Relaxed structures from a DFT study of Zr on Si's site at the coherent twin boundary on (111) in SiC (F-43m)

They can include metastable forms and reference structures, such as a clean host or a free molecule. Learned potentials proposed many of the starting structures, and made any amorphous part.

A guest at one site (C168Si167Zr), relaxed in r2SCAN:
336
Lattice="9.2414 -5.3355 0 0 10.671 0 0 0 35.2273" pbc="T T T"
C 4.622 -2.668 1.874
C 7.702 -2.668 1.874
C 0.001 0 1.875
C 3.081 0 1.874
C 6.162 0 1.874
C 1.541 2.667 1.874
C 4.622 2.667 1.874
C 7.702 2.667 1.874
C 0.001 5.335 1.874
C 3.081 5.335 1.874
C 6.162 5.335 1.874
C 1.541 8.003 1.874
Si 6.162 -3.557 2.501
Si 1.541 -0.89 2.501
Si 4.622 -0.89 2.5
Si 7.702 -0.89 2.5
Si 0.001 1.778 2.501
Si 3.081 1.778 2.501
Si 6.162 1.778 2.5
Si 1.541 4.446 2.5
Si 4.622 4.446 2.5
Si 7.702 4.446 2.501
Si 0.001 7.114 2.501
Si 3.082 7.114 2.5
C 6.162 -3.557 4.387
C 1.541 -0.89 4.387
C 4.622 -0.89 4.386
C 7.702 -0.889 4.386
C 0.001 1.778 4.387
C 3.081 1.778 4.387
C 6.161 1.778 4.386
C 1.541 4.446 4.386
C 4.621 4.446 4.386
C 7.702 4.446 4.387
C 0.001 7.114 4.387
C 3.082 7.114 4.386
Si 7.702 -4.447 5.013
Si 3.082 -1.779 5.013
Si 6.162 -1.778 5.012
Si 1.541 0.889 5.013
Si 4.622 0.888 5.012
Si 7.701 0.889 5.012
Si 0.001 3.557 5.013
Si 3.081 3.557 5.012
Si 6.161 3.557 5.013
Si 1.542 6.225 5.012
Si 4.621 6.224 5.012
Si 0.001 8.892 5.013
C 7.702 -4.446 6.898
C 3.082 -1.779 6.898
C 6.163 -1.778 6.897
C 1.541 0.889 6.898
C 4.621 0.888 6.897
C 7.701 0.89 6.897
C 0.001 3.558 6.898
C 3.08 3.558 6.897
C 6.16 3.556 6.898
C 1.542 6.225 6.897
C 4.621 6.223 6.897
C 0.001 8.893 6.898
Si 4.625 -2.67 7.526
Si 7.702 -2.668 7.529
Si 0.001 0 7.53
Si 3.081 0 7.529
Si 6.162 0 7.531
Si 1.541 2.668 7.529
Si 4.618 2.666 7.526
Si 7.702 2.668 7.529
Si 0.001 5.339 7.527
Si 3.081 5.335 7.53
Si 6.161 5.335 7.529
Si 1.541 8.003 7.529
C 4.629 -2.672 9.415
C 7.703 -2.667 9.42
C 0 0 9.422
C 3.081 -0.002 9.42
C 6.161 0 9.424
C 1.539 2.669 9.42
C 4.613 2.663 9.415
C 7.7 2.669 9.42
C 0 5.345 9.415
C 3.081 5.336 9.424
C 6.161 5.334 9.42
C 1.542 8.004 9.42
Si 7.701 -4.446 10.046
Si 3.092 -1.785 10.034
Si 6.165 -1.78 10.048
Si 1.541 0.889 10.046
Si 4.618 0.887 10.048
Si 7.701 0.893 10.048
Si 0 3.569 10.034
Si 3.078 3.556 10.048
Si 6.151 3.551 10.034
Si 1.541 6.228 10.048
Si 4.624 6.223 10.048
Si 0 8.892 10.046
C 7.703 -4.447 11.936
C 3.104 -1.792 11.907
C 6.168 -1.78 11.937
C 1.539 0.889 11.936
C 4.616 0.884 11.937
C 7.7 0.896 11.937
C 6.138 3.544 11.907
C 0 3.583 11.907
C 3.074 3.555 11.937
C 1.542 6.232 11.937
C 4.626 6.22 11.937
C 0 8.894 11.936
Si 1.572 -0.908 12.534
Si 0 1.815 12.534
Si 7.67 4.428 12.534
Si 6.164 -3.559 12.568
Si 4.629 -0.895 12.565
Si 7.702 -0.879 12.564
Si 3.078 1.777 12.568
Si 6.152 1.775 12.564
Si 4.613 4.441 12.564
Si 1.54 4.456 12.565
Si 0 7.117 12.568
Si 3.09 7.11 12.564
C 1.717 -0.991 14.383
C 0 1.982 14.383
C 7.525 4.345 14.383
C 6.167 -3.56 14.458
C 4.653 -0.899 14.457
C 7.693 -0.856 14.457
C 3.074 1.775 14.458
C 6.137 1.755 14.457
C 4.588 4.437 14.457
C 1.548 4.479 14.457
C 0 7.121 14.458
C 3.105 7.091 14.457
Si 4.628 -2.672 15.089
Si 7.689 -2.623 15.082
Zr 0 0 15.096
Si 3.125 -0.011 15.082
Si 6.161 0 15.09
Si 7.669 2.635 15.082
Si 1.553 2.712 15.082
Si 4.614 2.664 15.089
Si 0 5.344 15.089
Si 3.081 5.336 15.09
Si 6.117 5.324 15.082
Si 1.572 7.97 15.082
C 4.621 -2.668 16.98
C 7.701 -2.668 16.98
C 3.08 0 16.98
C 6.161 0 16.982
C 1.54 2.667 16.98
C 4.621 2.668 16.98
C 7.702 2.668 16.98
C 0 5.336 16.98
C 3.081 5.336 16.982
C 6.161 5.336 16.98
C 1.54 8.004 16.98
C 0 0 17.208
Si 3.081 -1.778 17.61
Si 6.159 -1.778 17.612
Si 4.623 0.891 17.612
Si 7.702 0.887 17.612
Si 0 3.557 17.61
Si 3.083 3.558 17.612
Si 6.161 3.557 17.61
Si 1.54 6.223 17.612
Si 4.619 6.226 17.612
Si 7.685 -4.437 17.659
Si 1.556 0.899 17.659
Si 0 8.874 17.659
C 7.683 -4.436 19.537
C 3.079 -1.778 19.5
C 6.158 -1.778 19.502
C 1.559 0.9 19.537
C 4.623 0.892 19.502
C 7.702 0.886 19.502
C 0 3.555 19.5
C 3.084 3.558 19.502
C 6.163 3.558 19.5
C 1.539 6.222 19.502
C 4.619 6.227 19.502
C 0 8.871 19.537
Si 6.15 -3.551 20.146
Si 1.542 -0.89 20.141
Si 4.619 -0.887 20.129
Si 7.7 -0.892 20.129
Si 0 1.781 20.141
Si 3.092 1.785 20.146
Si 6.164 1.779 20.129
Si 1.542 4.444 20.129
Si 4.622 4.448 20.129
Si 7.7 4.445 20.141
Si 0 7.101 20.146
Si 3.078 7.114 20.129
C 6.154 -3.553 22.029
C 1.542 -0.89 22.025
C 4.62 -0.888 22.017
C 7.701 -0.891 22.017
C 0 1.78 22.025
C 3.088 1.782 22.029
C 6.163 1.779 22.017
C 1.541 4.444 22.017
C 4.622 4.447 22.017
C 7.7 4.445 22.025
C 0 7.106 22.029
C 3.079 7.114 22.017
Si 4.617 -2.666 22.65
Si 7.699 -2.668 22.649
Si 0 0 22.649
Si 3.082 0.001 22.649
Si 6.161 0 22.644
Si 1.543 2.668 22.649
Si 4.625 2.67 22.65
Si 7.702 2.666 22.649
Si 0 5.33 22.65
Si 3.081 5.335 22.644
Si 6.16 5.337 22.649
Si 1.54 8.001 22.649
C 4.619 -2.667 24.534
C 7.701 -2.668 24.534
C 0.001 0 24.534
C 3.082 0 24.534
C 6.161 0 24.53
C 1.541 2.668 24.534
C 4.624 2.669 24.534
C 7.702 2.667 24.534
C 0.001 5.332 24.534
C 3.081 5.335 24.53
C 6.161 5.336 24.534
C 1.541 8.002 24.534
Si 7.701 -4.446 25.164
Si 3.08 -1.778 25.166
Si 6.161 -1.778 25.164
Si 1.541 0.889 25.164
Si 4.622 0.889 25.164
Si 7.702 0.888 25.164
Si 0.001 3.555 25.166
Si 3.082 3.557 25.164
Si 6.162 3.557 25.166
Si 1.541 6.223 25.164
Si 4.62 6.225 25.164
Si 0.001 8.892 25.164
C 7.702 -4.447 27.055
C 3.081 -1.779 27.056
C 6.161 -1.779 27.055
C 1.541 0.889 27.055
C 4.622 0.889 27.055
C 7.702 0.888 27.055
C 0.001 3.556 27.056
C 3.082 3.557 27.055
C 6.162 3.557 27.056
C 1.541 6.224 27.055
C 4.621 6.224 27.055
C 0.001 8.892 27.055
Si 4.621 -2.668 27.68
Si 7.702 -2.668 27.68
Si 0.001 -0.001 27.68
Si 3.081 0 27.68
Si 6.162 -0.001 27.68
Si 1.541 2.667 27.68
Si 4.622 2.667 27.68
Si 7.702 2.667 27.68
Si 0.001 5.335 27.68
Si 3.081 5.335 27.68
Si 6.162 5.335 27.68
Si 1.541 8.003 27.68
C 4.622 -2.668 29.565
C 7.702 -2.668 29.565
C 0.001 -0.001 29.565
C 3.081 0 29.565
C 6.162 -0.001 29.565
C 1.541 2.667 29.565
C 4.622 2.667 29.565
C 7.702 2.667 29.565
C 0.001 5.335 29.565
C 3.081 5.335 29.565
C 6.162 5.335 29.565
C 1.541 8.003 29.565
Si 6.162 -3.558 30.192
Si 1.541 -0.89 30.192
Si 4.622 -0.89 30.192
Si 7.702 -0.89 30.192
Si 0.001 1.778 30.192
Si 3.081 1.778 30.192
Si 6.162 1.778 30.192
Si 1.541 4.446 30.192
Si 4.622 4.446 30.192
Si 7.702 4.446 30.192
Si 0.001 7.113 30.192
Si 3.081 7.113 30.192
C 6.162 -3.558 32.077
C 1.541 -0.89 32.077
C 4.622 -0.89 32.077
C 7.702 -0.89 32.077
C 0.001 1.778 32.077
C 3.081 1.778 32.077
C 6.162 1.778 32.077
C 1.541 4.446 32.077
C 4.622 4.446 32.077
C 7.702 4.446 32.077
C 0.001 7.113 32.077
C 3.081 7.113 32.077
Si 7.702 -4.447 32.704
Si 3.082 -1.779 32.704
Si 6.162 -1.779 32.704
Si 1.541 0.889 32.704
Si 4.622 0.889 32.704
Si 7.702 0.889 32.704
Si 0.001 3.556 32.704
Si 3.081 3.556 32.704
Si 6.162 3.556 32.704
Si 1.541 6.224 32.704
Si 4.622 6.224 32.704
Si 0.001 8.892 32.704
C 7.702 -4.447 34.59
C 3.082 -1.779 34.589
C 6.162 -1.779 34.589
C 1.541 0.889 34.59
C 4.622 0.889 34.589
C 7.702 0.889 34.589
C 0.001 3.557 34.589
C 3.081 3.557 34.589
C 6.162 3.557 34.589
C 1.541 6.224 34.589
C 4.622 6.224 34.589
C 0.001 8.892 34.59
Si 4.622 -2.668 35.216
Si 7.702 -2.668 35.216
Si 0.001 0 35.216
Si 3.081 0 35.216
Si 6.162 0 35.216
Si 1.541 2.667 35.216
Si 4.622 2.667 35.216
Si 7.702 2.667 35.216
Si 0.001 5.335 35.216
Si 3.082 5.335 35.216
Si 6.162 5.335 35.216
Si 1.541 8.003 35.216

A guest at one site (C168Si167Zr), relaxed in r2SCAN:
336
Lattice="9.2414 -5.3355 0 0 10.671 0 0 0 35.2273" pbc="T T T"
Zr 0 0 -0.003
C 4.621 -2.667 1.881
C 7.702 -2.668 1.881
C 3.08 0 1.881
C 6.161 0 1.883
C 1.54 2.668 1.881
C 4.621 2.668 1.881
C 7.701 2.669 1.881
C 0 5.336 1.881
C 3.081 5.336 1.883
C 6.162 5.336 1.881
C 1.541 8.004 1.881
C 0 0 2.109
Si 6.161 -3.557 2.512
Si 4.623 -0.89 2.513
Si 7.702 -0.887 2.513
Si 3.081 1.779 2.512
Si 6.159 1.778 2.513
Si 1.54 4.449 2.513
Si 4.619 4.445 2.513
Si 0 7.114 2.512
Si 3.083 7.114 2.513
Si 1.557 -0.898 2.56
Si 0 1.797 2.56
Si 7.685 4.437 2.56
C 6.162 -3.557 4.401
C 1.559 -0.899 4.438
C 4.623 -0.891 4.403
C 7.702 -0.886 4.403
C 0 1.8 4.438
C 3.079 1.778 4.401
C 6.158 1.778 4.403
C 1.539 4.45 4.403
C 4.619 4.445 4.403
C 7.683 4.436 4.438
C 0 7.116 4.401
C 3.083 7.114 4.403
Si 7.699 -4.445 5.042
Si 3.091 -1.784 5.047
Si 6.163 -1.778 5.03
Si 1.542 0.891 5.042
Si 4.619 0.888 5.03
Si 7.7 0.892 5.03
Si 0 3.57 5.047
Si 3.078 3.557 5.03
Si 6.15 3.551 5.047
Si 1.541 6.228 5.03
Si 4.622 6.223 5.03
Si 0 8.891 5.042
C 7.7 -4.445 6.925
C 3.087 -1.782 6.929
C 6.162 -1.778 6.918
C 1.541 0.891 6.925
C 4.619 0.889 6.918
C 7.701 0.891 6.918
C 0 3.565 6.929
C 3.079 3.557 6.918
C 6.154 3.554 6.929
C 1.54 6.227 6.918
C 4.622 6.224 6.918
C 0 8.892 6.925
Si 6.161 0.001 7.55
Si 3.08 5.336 7.55
Si 4.625 -2.669 7.555
Si 7.702 -2.665 7.554
Si 0 0.001 7.554
Si 3.082 -0.001 7.554
Si 1.539 2.671 7.554
Si 4.616 2.666 7.555
Si 7.699 2.668 7.554
Si 0 5.341 7.555
Si 6.159 5.335 7.554
Si 1.542 8.003 7.554
C 4.623 -2.668 9.445
C 7.701 -2.666 9.445
C -0.001 0.001 9.445
C 3.08 0 9.445
C 6.16 0.001 9.442
C 1.54 2.669 9.445
C 4.618 2.667 9.445
C 7.7 2.668 9.445
C -0.001 5.339 9.445
C 3.08 5.336 9.442
C 6.16 5.336 9.445
C 1.54 8.004 9.445
Si 7.7 -4.445 10.069
Si 3.081 -1.778 10.069
Si 6.161 -1.778 10.069
Si 1.54 0.89 10.069
Si 4.62 0.889 10.069
Si 7.7 0.89 10.069
Si -0.001 3.559 10.069
Si 3.079 3.558 10.069
Si 6.159 3.557 10.069
Si 1.54 6.226 10.069
Si 4.62 6.225 10.069
Si -0.001 8.893 10.069
C 7.7 -4.446 11.954
C 3.08 -1.778 11.954
C 6.16 -1.777 11.954
C 1.54 0.89 11.954
C 4.62 0.89 11.954
C 7.7 0.89 11.954
C -0.001 3.558 11.954
C 3.08 3.558 11.954
C 6.16 3.557 11.954
C 1.54 6.225 11.954
C 4.62 6.225 11.954
C -0.001 8.893 11.954
Si 6.16 -3.556 12.581
Si 1.54 -0.889 12.581
Si 4.62 -0.889 12.581
Si 7.7 -0.888 12.581
Si -0.001 1.779 12.581
Si 3.08 1.779 12.581
Si 6.16 1.779 12.581
Si 1.539 4.447 12.581
Si 4.62 4.447 12.581
Si 7.7 4.447 12.581
Si -0.001 7.115 12.581
Si 3.08 7.115 12.581
C 6.16 -3.556 14.466
C 1.539 -0.889 14.466
C 4.62 -0.889 14.467
C 7.7 -0.889 14.467
C -0.001 1.779 14.466
C 3.08 1.779 14.466
C 6.16 1.779 14.467
C 1.539 4.447 14.467
C 4.62 4.447 14.467
C 7.7 4.447 14.466
C -0.001 7.115 14.466
C 3.08 7.115 14.467
Si 4.62 -2.667 15.093
Si 7.7 -2.667 15.093
Si -0.001 0.001 15.093
Si 3.08 0.001 15.093
Si 6.16 0.001 15.093
Si 1.539 2.668 15.093
Si 4.62 2.668 15.093
Si 7.7 2.668 15.093
Si -0.001 5.336 15.093
Si 3.08 5.336 15.093
Si 6.16 5.336 15.093
Si 1.539 8.004 15.093
C 4.62 -2.667 16.979
C 7.7 -2.667 16.979
C -0.001 0 16.978
C 3.08 0 16.979
C 6.16 0 16.979
C 1.539 2.668 16.979
C 4.62 2.668 16.979
C 7.7 2.668 16.979
C -0.001 5.336 16.979
C 3.08 5.336 16.979
C 6.16 5.336 16.979
C 1.539 8.004 16.979
Si 7.7 -4.446 17.605
Si 3.08 -1.778 17.605
Si 6.16 -1.778 17.605
Si 1.539 0.89 17.605
Si 4.62 0.89 17.605
Si 7.7 0.89 17.605
Si -0.001 3.557 17.605
Si 3.08 3.557 17.605
Si 6.16 3.557 17.605
Si 1.539 6.225 17.605
Si 4.62 6.225 17.605
Si -0.001 8.893 17.605
C 7.701 -4.446 19.491
C 3.08 -1.778 19.491
C 6.16 -1.778 19.491
C 1.54 0.89 19.491
C 4.62 0.89 19.491
C 7.7 0.89 19.491
C -0.001 3.557 19.491
C 3.08 3.557 19.491
C 6.16 3.557 19.491
C 1.54 6.225 19.491
C 4.62 6.225 19.491
C -0.001 8.893 19.491
Si 6.16 -3.557 20.117
Si 1.54 -0.889 20.117
Si 4.62 -0.889 20.117
Si 7.701 -0.889 20.117
Si -0.001 1.779 20.117
Si 3.08 1.779 20.117
Si 6.16 1.779 20.117
Si 1.54 4.447 20.117
Si 4.62 4.447 20.117
Si 7.701 4.447 20.117
Si -0.001 7.114 20.117
Si 3.08 7.114 20.117
C 6.16 -3.557 22.002
C 1.54 -0.889 22.003
C 4.62 -0.889 22.003
C 7.701 -0.889 22.003
C 0 1.779 22.003
C 3.08 1.779 22.002
C 6.161 1.779 22.003
C 1.54 4.447 22.003
C 4.62 4.447 22.003
C 7.701 4.446 22.003
C 0 7.114 22.003
C 3.08 7.114 22.003
Si 4.62 -2.668 22.629
Si 7.701 -2.668 22.629
Si 0 0 22.629
Si 3.08 0 22.629
Si 6.161 0 22.629
Si 1.54 2.668 22.629
Si 4.62 2.668 22.629
Si 7.701 2.668 22.629
Si 0 5.336 22.629
Si 3.08 5.336 22.629
Si 6.16 5.336 22.629
Si 1.54 8.003 22.629
C 4.62 -2.668 24.514
C 7.701 -2.668 24.514
C 0 0 24.514
C 3.08 0.001 24.514
C 6.161 0 24.514
C 1.541 2.668 24.514
C 4.621 2.668 24.514
C 7.701 2.668 24.514
C 0 5.335 24.514
C 3.08 5.336 24.514
C 6.161 5.336 24.514
C 1.54 8.003 24.514
Si 7.701 -4.446 25.145
Si 3.08 -1.778 25.144
Si 6.161 -1.778 25.146
Si 1.54 0.889 25.145
Si 4.621 0.889 25.146
Si 7.701 0.889 25.146
Si 0 3.556 25.144
Si 3.08 3.557 25.146
Si 6.162 3.558 25.144
Si 1.54 6.225 25.146
Si 4.62 6.225 25.146
Si 0 8.893 25.145
C 7.701 -4.446 27.036
C 3.079 -1.777 27.033
C 6.16 -1.778 27.037
C 1.54 0.889 27.036
C 4.621 0.89 27.037
C 7.701 0.889 27.037
C 0 3.555 27.033
C 3.081 3.557 27.037
C 6.163 3.558 27.033
C 1.54 6.224 27.037
C 4.62 6.225 27.037
C 0 8.893 27.036
Si 4.617 -2.666 27.658
Si 7.701 -2.668 27.66
Si 0 0 27.661
Si 3.081 0 27.66
Si 6.161 0 27.663
Si 1.54 2.668 27.66
Si 4.625 2.67 27.658
Si 7.701 2.668 27.66
Si 0 5.331 27.658
Si 3.081 5.336 27.663
Si 6.161 5.336 27.66
Si 1.54 8.004 27.66
C 4.613 -2.663 29.541
C 7.7 -2.669 29.546
C 0 0 29.548
C 3.081 0.002 29.546
C 1.542 2.667 29.546
C 4.629 2.673 29.541
C 7.703 2.667 29.546
C 0 5.326 29.541
C 6.161 5.337 29.546
C 1.539 8.003 29.546
C 6.161 0 29.551
C 3.081 5.336 29.551
Si 6.151 -3.551 30.162
Si 1.541 -0.889 30.174
Si 4.618 -0.887 30.176
Si 7.701 -0.893 30.176
Si 0 1.779 30.174
Si 3.091 1.785 30.162
Si 6.164 1.78 30.176
Si 1.541 4.443 30.176
Si 4.624 4.449 30.176
Si 7.701 4.446 30.174
Si 0 7.102 30.162
Si 3.078 7.115 30.176
C 6.138 -3.544 32.036
C 3.104 1.792 32.036
C 0 7.088 32.036
C 1.539 -0.888 32.065
C 4.616 -0.884 32.066
C 7.7 -0.896 32.066
C 0 1.777 32.065
C 6.168 1.781 32.066
C 1.543 4.44 32.066
C 7.703 4.447 32.065
C 4.626 4.451 32.066
C 3.074 7.116 32.066
Si 7.67 -4.428 32.663
Si 3.078 -1.777 32.696
Si 6.152 -1.774 32.693
Si 1.572 0.908 32.663
Si 4.629 0.895 32.693
Si 7.703 0.88 32.693
Si 0 3.554 32.696
Si 3.09 3.561 32.693
Si 6.164 3.559 32.696
Si 1.54 6.215 32.693
Si 4.613 6.231 32.693
Si 0 8.856 32.663
C 7.525 -4.344 34.511
C 1.717 0.991 34.511
C 0 8.689 34.511
C 3.075 -1.775 34.587
C 6.137 -1.755 34.586
C 4.653 0.899 34.586
C 7.694 0.857 34.586
C 0 3.55 34.587
C 3.105 3.581 34.586
C 6.168 3.561 34.587
C 1.549 6.192 34.586
C 4.589 6.235 34.586
Si 4.614 -2.663 35.217
Si 7.669 -2.635 35.211
Si 3.125 0.012 35.211
Si 6.161 0 35.218
Si 7.689 2.624 35.211
Si 1.573 2.701 35.211
Si 4.628 2.672 35.217
Si 0 5.327 35.217
Si 3.081 5.336 35.218
Si 6.117 5.347 35.211
Si 1.553 7.959 35.211
